Relaxed point defects in SrBa3Th4O12 (R3c)

Each is one defect in a periodic cell, named by the atoms that it adds and removes. Nearby atoms may have rearranged, and its site needn't be the most stable one. Unless it was free, the lattice is the bulk crystal's, which may come from another functional.

One O vacancy (Ba12O47Sr4Th16), relaxed in r2SCAN:
79
Lattice="0 7.3454 10.3599 6.3613 -3.6727 10.3599 0 0 -31.0798" pbc="T T T"
O 1.762 -0.459 -24.55
O 1.406 1.513 -22.074
Th 3.138 1.852 -20.593
Th 6.353 -3.668 -20.497
O 4.911 -2.173 -19.507
O 1.788 3.275 -19.362
O 2.509 0.05 -19.263
Th 3.185 -1.824 -18.011
O 4.537 -0.429 -16.751
O 0.461 1.732 -16.82
Ba 3.099 1.792 -16.708
O 1.195 5.1 -16.624
Th 3.171 5.472 -15.407
O 5.897 -1.968 -14.286
O 1.989 0.537 -14.287
Ba 3.26 -1.813 -14.072
O 2.59 3.674 -14.065
Th 3.119 1.846 -12.781
Th 6.353 -3.659 -12.739
O 4.638 3.214 -11.677
O 0.535 5.378 -11.684
O 3.68 -0.013 -11.551
O 1.252 2.177 -11.512
Ba 3.213 5.471 -11.489
Ba 6.324 0.072 -11.381
Th 0.004 3.679 -10.206
O 5.763 1.721 -9.078
O 1.731 -0.449 -8.993
O 1.921 4.128 -9.005
O 5.042 -1.479 -8.917
Ba 3.1 1.79 -8.802
Th 6.323 0.014 -7.622
O 1.373 1.451 -6.456
O 4.403 0.481 -6.414
O 3.806 3.691 -6.359
O 1.257 6.053 -6.432
Ba 3.234 -1.866 -6.284
Sr 6.344 3.638 -5.868
Th 6.349 -3.657 -4.956
Th 3.15 1.871 -5.032
O 4.926 -2.163 -3.934
O 5.093 2.388 -3.857
O 1.8 3.309 -3.822
O 2.567 0.094 -3.66
Ba 6.338 0.082 -3.665
Sr 0.067 0.132 -3.239
Th 3.181 -1.828 -2.459
O 4.343 4.215 -1.373
O 0.499 1.766 -1.255
O 4.52 -0.431 -1.187
Ba 3.138 1.809 -1.084
O 1.187 5.149 -1.096
Th 3.152 5.5 0.139
O 1.998 0.483 1.241
O 5.885 -1.952 1.346
O 2.632 3.59 1.332
Ba 0.001 3.739 1.432
O 5.123 1.458 1.46
Sr 6.339 3.679 1.917
Th 3.18 1.802 2.719
O 0.591 5.258 3.742
O 4.596 3.234 3.916
O 3.726 -0.049 3.986
O 1.278 2.107 4.008
Ba 6.345 0.063 4.124
Th 0.062 3.63 5.237
O 5.766 1.721 6.443
O 1.944 4.155 6.445
O 5.075 -1.454 6.602
Ba 3.117 1.79 6.667
Th 6.334 0.045 7.912
O 4.409 0.462 9.126
O 1.27 6.045 9.126
O 3.811 3.71 9.216
Sr 6.335 3.685 9.715
O 5.076 2.372 11.689
Ba 3.239 5.466 11.824
Th 6.323 3.641 13.207
O 4.267 4.196 14.097
